Relaxed structures from a DFT study of EtCOOH adsorbed on Ru(0001), with a full layer of H in fcc hollows

They can include metastable forms and reference structures, such as a clean host or a free molecule. Learned potentials proposed many of the starting structures, and made any amorphous part.

A slab (C3H22O2Ru64), relaxed in r2SCAN+rVV10 with the first 32 atoms held:
91
Lattice="10.788 0 0 -5.394 9.3427 0 0 0 28" pbc="T T F"
Ru 0 1.557 5
Ru 2.697 1.557 5
Ru 5.394 1.557 5
Ru 8.091 1.557 5
Ru -1.349 3.893 5
Ru 1.349 3.893 5
Ru 4.045 3.893 5
Ru 6.743 3.893 5
Ru -2.697 6.229 5
Ru 0 6.229 5
Ru 2.697 6.229 5
Ru 5.394 6.229 5
Ru -4.045 8.564 5
Ru -1.349 8.564 5
Ru 1.349 8.564 5
Ru 4.045 8.564 5
Ru 1.349 0.779 7.126
Ru 4.045 0.779 7.126
Ru 6.743 0.779 7.126
Ru 9.44 0.779 7.126
Ru 0 3.114 7.126
Ru 2.697 3.114 7.126
Ru 5.394 3.114 7.126
Ru 8.091 3.114 7.126
Ru -1.349 5.45 7.126
Ru 1.349 5.45 7.126
Ru 4.045 5.45 7.126
Ru 6.743 5.45 7.126
Ru -2.697 7.786 7.126
Ru 0 7.786 7.126
Ru 2.697 7.786 7.126
Ru 5.394 7.786 7.126
Ru 0.005 1.555 9.233
Ru 2.702 1.554 9.234
Ru 5.399 1.555 9.232
Ru 8.096 1.555 9.23
Ru -1.344 3.89 9.232
Ru 1.354 3.89 9.234
Ru 4.051 3.89 9.231
Ru 6.748 3.89 9.233
Ru -2.692 6.225 9.23
Ru 0.005 6.226 9.232
Ru 2.702 6.226 9.233
Ru 5.4 6.226 9.231
Ru -4.04 8.562 9.235
Ru -1.343 8.561 9.232
Ru 1.354 8.562 9.232
Ru 4.051 8.561 9.233
Ru 1.357 0.778 11.335
Ru 4.053 0.776 11.336
Ru 6.75 0.776 11.336
Ru 9.446 0.776 11.338
Ru 0.009 3.109 11.338
Ru 2.703 3.109 11.338
Ru 5.401 3.11 11.338
Ru 8.1 3.109 11.337
Ru -1.341 5.445 11.337
Ru 1.356 5.445 11.337
Ru 4.054 5.445 11.337
Ru 6.75 5.446 11.337
Ru -2.69 7.781 11.338
Ru 0.008 7.781 11.337
Ru 2.705 7.781 11.339
Ru 5.401 7.781 11.337
H -1.335 2.325 12.377
H 4.052 2.331 12.374
H 6.752 2.33 12.374
H 1.361 2.352 12.371
H -2.686 4.665 12.374
H 0.009 4.667 12.373
H 2.707 4.666 12.373
H 5.405 4.667 12.374
H -4.031 7.002 12.37
H -1.334 7.001 12.371
H 1.359 7.004 12.374
H 4.051 6.998 12.374
H -2.677 9.327 12.36
H 0.015 9.334 12.371
H 2.709 9.337 12.375
H 5.384 9.335 12.354
H 3.831 0.639 14.507
H -2.588 7.659 14.513
O 1.105 0.845 14.727
H 4.877 8.588 14.727
O 5.681 8.115 14.992
C -4.105 9.023 14.987
C -2.783 8.389 15.309
C 3.738 0.055 15.424
H -0.707 8.891 15.605
H 3.556 0.756 16.239
H -2.904 7.795 16.219

A slab (C3H22O2Ru64), relaxed in r2SCAN+rVV10 with the first 32 atoms held:
91
Lattice="10.788 0 0 -5.394 9.3427 0 0 0 28" pbc="T T F"
Ru 0 1.557 5
Ru 2.697 1.557 5
Ru 5.394 1.557 5
Ru 8.091 1.557 5
Ru -1.349 3.893 5
Ru 1.349 3.893 5
Ru 4.045 3.893 5
Ru 6.743 3.893 5
Ru -2.697 6.229 5
Ru 0 6.229 5
Ru 2.697 6.229 5
Ru 5.394 6.229 5
Ru -4.045 8.564 5
Ru -1.349 8.564 5
Ru 1.349 8.564 5
Ru 4.045 8.564 5
Ru 1.349 0.779 7.126
Ru 4.045 0.779 7.126
Ru 6.743 0.779 7.126
Ru 9.44 0.779 7.126
Ru 0 3.114 7.126
Ru 2.697 3.114 7.126
Ru 5.394 3.114 7.126
Ru 8.091 3.114 7.126
Ru -1.349 5.45 7.126
Ru 1.349 5.45 7.126
Ru 4.045 5.45 7.126
Ru 6.743 5.45 7.126
Ru -2.697 7.786 7.126
Ru 0 7.786 7.126
Ru 2.697 7.786 7.126
Ru 5.394 7.786 7.126
Ru 0.005 1.554 9.234
Ru 2.702 1.555 9.234
Ru 5.399 1.555 9.23
Ru 8.096 1.555 9.232
Ru -1.344 3.89 9.231
Ru 1.354 3.89 9.234
Ru 4.051 3.89 9.231
Ru 6.748 3.89 9.233
Ru -2.693 6.225 9.231
Ru 0.005 6.226 9.233
Ru 2.702 6.226 9.232
Ru 5.399 6.225 9.23
Ru -4.04 8.562 9.235
Ru -1.343 8.561 9.233
Ru 1.353 8.562 9.232
Ru 4.05 8.561 9.232
Ru 1.355 0.778 11.335
Ru 4.054 0.776 11.337
Ru 6.75 0.776 11.336
Ru 9.447 0.776 11.337
Ru 0.009 3.109 11.339
Ru 2.703 3.11 11.338
Ru 5.401 3.109 11.337
Ru 8.1 3.11 11.338
Ru -1.342 5.445 11.336
Ru 1.356 5.445 11.337
Ru 4.053 5.444 11.337
Ru 6.75 5.445 11.337
Ru -2.689 7.781 11.337
Ru 0.007 7.781 11.339
Ru 2.704 7.781 11.337
Ru 5.402 7.781 11.337
H -1.336 2.329 12.375
H 4.051 2.325 12.376
H 6.754 2.33 12.374
H 1.357 2.351 12.371
H -2.688 4.667 12.375
H 0.01 4.666 12.372
H 2.709 4.667 12.374
H 5.404 4.665 12.373
H -4.039 7.001 12.369
H -1.332 6.998 12.373
H 1.358 7.004 12.374
H 4.051 7.001 12.371
H -2.667 9.336 12.355
H 0.009 9.336 12.375
H 2.703 9.335 12.37
H 5.392 9.325 12.36
H 9.657 0.528 14.522
H 5.348 7.573 14.497
O 1.583 0.801 14.731
H -2.144 8.59 14.719
O -2.934 8.093 14.982
C -3.962 8.972 14.984
C 5.524 8.299 15.301
C 4.369 9.274 15.43
H 3.435 8.738 15.6
H 5.663 7.698 16.203
H 9.924 0.623 16.257

A slab (C3H22O2Ru64), relaxed in r2SCAN+rVV10 with the first 32 atoms held:
91
Lattice="10.788 0 0 -5.394 9.3427 0 0 0 28" pbc="T T F"
Ru 0 1.557 5
Ru 2.697 1.557 5
Ru 5.394 1.557 5
Ru 8.091 1.557 5
Ru -1.349 3.893 5
Ru 1.349 3.893 5
Ru 4.045 3.893 5
Ru 6.743 3.893 5
Ru -2.697 6.229 5
Ru 0 6.229 5
Ru 2.697 6.229 5
Ru 5.394 6.229 5
Ru -4.045 8.564 5
Ru -1.349 8.564 5
Ru 1.349 8.564 5
Ru 4.045 8.564 5
Ru 1.349 0.779 7.126
Ru 4.045 0.779 7.126
Ru 6.743 0.779 7.126
Ru 9.44 0.779 7.126
Ru 0 3.114 7.126
Ru 2.697 3.114 7.126
Ru 5.394 3.114 7.126
Ru 8.091 3.114 7.126
Ru -1.349 5.45 7.126
Ru 1.349 5.45 7.126
Ru 4.045 5.45 7.126
Ru 6.743 5.45 7.126
Ru -2.697 7.786 7.126
Ru 0 7.786 7.126
Ru 2.697 7.786 7.126
Ru 5.394 7.786 7.126
Ru 0.005 1.555 9.232
Ru 2.701 1.555 9.229
Ru 5.4 1.554 9.234
Ru 8.096 1.554 9.233
Ru -1.343 3.89 9.231
Ru 1.353 3.89 9.233
Ru 4.05 3.89 9.231
Ru 6.747 3.89 9.233
Ru -2.692 6.225 9.232
Ru 0.006 6.226 9.231
Ru 2.702 6.225 9.23
Ru 5.399 6.226 9.232
Ru -4.04 8.562 9.232
Ru -1.344 8.561 9.232
Ru 1.354 8.562 9.234
Ru 4.05 8.561 9.233
Ru 1.355 0.775 11.337
Ru 4.052 0.776 11.336
Ru 6.753 0.776 11.336
Ru 9.446 0.775 11.337
Ru 0.006 3.109 11.338
Ru 2.704 3.11 11.337
Ru 5.404 3.11 11.338
Ru 8.099 3.109 11.338
Ru -1.341 5.446 11.337
Ru 1.356 5.445 11.338
Ru 4.053 5.446 11.337
Ru 6.75 5.446 11.337
Ru -2.689 7.78 11.337
Ru 0.006 7.779 11.335
Ru 2.705 7.783 11.34
Ru 5.402 7.782 11.337
H -1.343 2.329 12.376
H 1.359 2.33 12.374
H 4.053 2.328 12.367
H 6.755 2.347 12.369
H -2.687 4.666 12.373
H 0.011 4.667 12.373
H 2.707 4.663 12.374
H 5.404 4.67 12.372
H -4.035 7.002 12.374
H -1.343 6.999 12.374
H 1.365 7.003 12.373
H 4.054 7.003 12.374
H -5.381 9.338 12.373
H -2.688 9.335 12.37
H -0.007 9.335 12.35
H 2.723 9.323 12.369
H 3.977 0.827 14.504
H 5.373 2.948 14.506
O 7.017 0.776 14.744
H 1.164 7.888 14.76
C 5.939 0.299 15.004
O 0.329 8.306 15.023
C 4.685 1.065 15.308
C 4.915 2.56 15.417
H 3.971 3.081 15.575
H 4.24 0.644 16.214
H 5.586 2.794 16.244

A slab (C3H22O2Ru64), relaxed in r2SCAN+rVV10 with the first 32 atoms held:
91
Lattice="10.788 0 0 -5.394 9.3427 0 0 0 28" pbc="T T F"
Ru 0 1.557 5
Ru 2.697 1.557 5
Ru 5.394 1.557 5
Ru 8.091 1.557 5
Ru -1.349 3.893 5
Ru 1.349 3.893 5
Ru 4.045 3.893 5
Ru 6.743 3.893 5
Ru -2.697 6.229 5
Ru 0 6.229 5
Ru 2.697 6.229 5
Ru 5.394 6.229 5
Ru -4.045 8.564 5
Ru -1.349 8.564 5
Ru 1.349 8.564 5
Ru 4.045 8.564 5
Ru 1.349 0.779 7.126
Ru 4.045 0.779 7.126
Ru 6.743 0.779 7.126
Ru 9.44 0.779 7.126
Ru 0 3.114 7.126
Ru 2.697 3.114 7.126
Ru 5.394 3.114 7.126
Ru 8.091 3.114 7.126
Ru -1.349 5.45 7.126
Ru 1.349 5.45 7.126
Ru 4.045 5.45 7.126
Ru 6.743 5.45 7.126
Ru -2.697 7.786 7.126
Ru 0 7.786 7.126
Ru 2.697 7.786 7.126
Ru 5.394 7.786 7.126
Ru 0.006 1.554 9.232
Ru 2.702 1.554 9.23
Ru 5.399 1.554 9.231
Ru 8.096 1.554 9.232
Ru -1.343 3.89 9.234
Ru 1.353 3.89 9.234
Ru 4.051 3.89 9.232
Ru 6.748 3.89 9.233
Ru -2.692 6.226 9.231
Ru 0.005 6.226 9.233
Ru 2.702 6.226 9.235
Ru 5.399 6.226 9.231
Ru -4.04 8.562 9.233
Ru -1.344 8.561 9.232
Ru 1.354 8.562 9.232
Ru 4.051 8.562 9.23
Ru 1.357 0.776 11.337
Ru 4.052 0.774 11.336
Ru 6.75 0.776 11.337
Ru 9.448 0.775 11.337
Ru 0.007 3.111 11.338
Ru 2.704 3.108 11.337
Ru 5.402 3.111 11.339
Ru 8.099 3.11 11.337
Ru -1.339 5.445 11.339
Ru 1.353 5.445 11.335
Ru 4.054 5.445 11.336
Ru 6.751 5.447 11.336
Ru -2.688 7.781 11.338
Ru 0.007 7.78 11.337
Ru 2.705 7.781 11.337
Ru 5.402 7.781 11.337
H 5.404 -0.001 12.369
H -1.338 2.328 12.374
H 1.361 2.337 12.376
H 4.055 2.332 12.375
H 6.75 2.329 12.374
H 2.717 4.649 12.355
H -2.687 4.666 12.372
H -0.009 4.656 12.371
H 5.411 4.662 12.373
H -4.037 7.002 12.375
H -1.335 7 12.376
H 1.362 7.019 12.36
H 4.054 7.004 12.368
H -5.384 9.337 12.374
H -2.686 9.336 12.374
H 2.705 9.341 12.371
H 0.398 7.805 14.528
H 2.936 7.932 14.489
H 3.592 4.546 14.716
O 1.438 5.285 14.731
O 3.66 5.477 14.978
C 2.4 5.97 14.982
C 2.382 7.436 15.297
C 0.979 7.997 15.431
H 1.013 9.075 15.595
H 2.983 7.598 16.196
H 0.45 7.535 16.264

A slab (C3H22O2Ru64), relaxed in rev-vdW-DF2 with the first 32 atoms held:
91
Lattice="10.8452 0 0 -5.4226 9.3922 0 0 0 28.1484" pbc="T T F"
Ru 0 1.565 5.027
Ru 2.711 1.565 5.027
Ru 5.423 1.565 5.027
Ru 8.134 1.565 5.027
Ru -1.356 3.914 5.027
Ru 1.356 3.914 5.027
Ru 4.066 3.914 5.027
Ru 6.779 3.914 5.027
Ru -2.711 6.262 5.027
Ru 0 6.262 5.027
Ru 2.711 6.262 5.027
Ru 5.423 6.262 5.027
Ru -4.066 8.609 5.027
Ru -1.356 8.609 5.027
Ru 1.356 8.609 5.027
Ru 4.066 8.609 5.027
Ru 1.356 0.783 7.164
Ru 4.066 0.783 7.164
Ru 6.779 0.783 7.164
Ru 9.49 0.783 7.164
Ru 0 3.131 7.164
Ru 2.711 3.131 7.164
Ru 5.423 3.131 7.164
Ru 8.134 3.131 7.164
Ru -1.356 5.479 7.164
Ru 1.356 5.479 7.164
Ru 4.066 5.479 7.164
Ru 6.779 5.479 7.164
Ru -2.711 7.827 7.164
Ru 0 7.827 7.164
Ru 2.711 7.827 7.164
Ru 5.423 7.827 7.164
Ru 0.005 1.563 9.281
Ru 2.716 1.563 9.282
Ru 5.428 1.563 9.28
Ru 8.139 1.563 9.28
Ru -1.351 3.91 9.28
Ru 1.361 3.911 9.282
Ru 4.073 3.911 9.28
Ru 6.784 3.911 9.281
Ru -2.706 6.258 9.279
Ru 0.005 6.258 9.28
Ru 2.717 6.259 9.281
Ru 5.428 6.258 9.28
Ru -4.062 8.607 9.282
Ru -1.35 8.607 9.28
Ru 1.361 8.607 9.28
Ru 4.072 8.607 9.281
Ru 1.363 0.782 11.393
Ru 4.074 0.78 11.394
Ru 6.785 0.78 11.395
Ru 9.497 0.78 11.396
Ru 0.009 3.126 11.397
Ru 2.717 3.126 11.397
Ru 5.429 3.127 11.396
Ru 8.142 3.126 11.396
Ru -1.349 5.474 11.396
Ru 1.363 5.474 11.396
Ru 4.075 5.474 11.396
Ru 6.785 5.475 11.396
Ru -2.705 7.822 11.394
Ru 0.008 7.823 11.395
Ru 2.719 7.823 11.397
Ru 5.43 7.823 11.396
H -1.343 2.34 12.443
H 4.074 2.343 12.441
H 6.787 2.342 12.442
H 1.367 2.355 12.442
H -2.701 4.691 12.441
H 0.008 4.691 12.441
H 2.721 4.691 12.441
H 5.433 4.691 12.442
H -4.055 7.041 12.439
H -1.343 7.039 12.438
H 1.365 7.041 12.442
H 4.075 7.038 12.441
H -2.695 9.38 12.428
H 0.012 9.384 12.438
H 2.721 9.387 12.442
H 5.42 9.384 12.431
H 3.918 0.703 14.612
H -2.433 7.718 14.596
O 1.173 0.778 14.921
H 5.034 8.494 14.975
O 5.877 8.047 15.197
C -4.001 9.006 15.161
C -2.635 8.425 15.422
C 3.88 0.089 15.523
H -0.562 9.005 15.659
H -2.694 7.801 16.328
H 3.699 0.766 16.369

A slab (C3H22O2Ru64), relaxed in vdW-DF2 with the first 32 atoms held:
91
Lattice="11.1785 0 0 -5.5893 9.6809 0 0 0 29.0136" pbc="T T F"
Ru 0 1.613 5.181
Ru 2.795 1.613 5.181
Ru 5.589 1.613 5.181
Ru 8.384 1.613 5.181
Ru -1.398 4.034 5.181
Ru 1.398 4.034 5.181
Ru 4.191 4.034 5.181
Ru 6.987 4.034 5.181
Ru -2.795 6.455 5.181
Ru 0 6.455 5.181
Ru 2.795 6.455 5.181
Ru 5.589 6.455 5.181
Ru -4.191 8.874 5.181
Ru -1.398 8.874 5.181
Ru 1.398 8.874 5.181
Ru 4.191 8.874 5.181
Ru 1.398 0.807 7.384
Ru 4.191 0.807 7.384
Ru 6.987 0.807 7.384
Ru 9.782 0.807 7.384
Ru 0 3.227 7.384
Ru 2.795 3.227 7.384
Ru 5.589 3.227 7.384
Ru 8.384 3.227 7.384
Ru -1.398 5.647 7.384
Ru 1.398 5.647 7.384
Ru 4.191 5.647 7.384
Ru 6.987 5.647 7.384
Ru -2.795 8.068 7.384
Ru 0 8.068 7.384
Ru 2.795 8.068 7.384
Ru 5.589 8.068 7.384
Ru 0.005 1.611 9.566
Ru 2.8 1.611 9.566
Ru 5.595 1.611 9.566
Ru 8.389 1.611 9.565
Ru -1.392 4.031 9.566
Ru 1.403 4.031 9.567
Ru 4.198 4.031 9.565
Ru 6.992 4.03 9.567
Ru -2.789 6.45 9.564
Ru 0.005 6.451 9.566
Ru 2.8 6.451 9.567
Ru 5.595 6.45 9.565
Ru -4.187 8.871 9.566
Ru -1.391 8.871 9.565
Ru 1.403 8.871 9.566
Ru 4.197 8.871 9.566
Ru 1.404 0.807 11.742
Ru 4.199 0.805 11.745
Ru 6.992 0.804 11.747
Ru 9.787 0.805 11.747
Ru 0.008 3.222 11.748
Ru 2.8 3.222 11.748
Ru 5.595 3.223 11.748
Ru 8.392 3.222 11.747
Ru -1.391 5.643 11.747
Ru 1.403 5.643 11.747
Ru 4.199 5.643 11.747
Ru 6.993 5.644 11.746
Ru -2.788 8.062 11.744
Ru 0.007 8.064 11.747
Ru 2.802 8.063 11.748
Ru 5.595 8.063 11.745
H -1.39 2.413 12.771
H 1.405 2.428 12.768
H 4.196 2.415 12.771
H 6.992 2.417 12.77
H -2.788 4.837 12.769
H 0.005 4.838 12.769
H 2.801 4.837 12.768
H 5.596 4.837 12.77
H -4.182 7.26 12.767
H -1.391 7.259 12.77
H 1.404 7.259 12.77
H 4.195 7.256 12.771
H -2.783 9.67 12.755
H 0.008 9.676 12.768
H 2.803 9.677 12.771
H 5.584 9.675 12.756
H 3.971 0.551 15.103
H -2.754 7.946 15.092
O 1.191 0.864 15.397
H 5.087 8.961 15.413
O 5.898 8.46 15.63
C -4.234 9.362 15.623
C -2.911 8.669 15.902
C -1.726 9.64 16.013
H -0.801 9.082 16.172
H 3.727 0.65 16.845
H -3.028 8.071 16.81
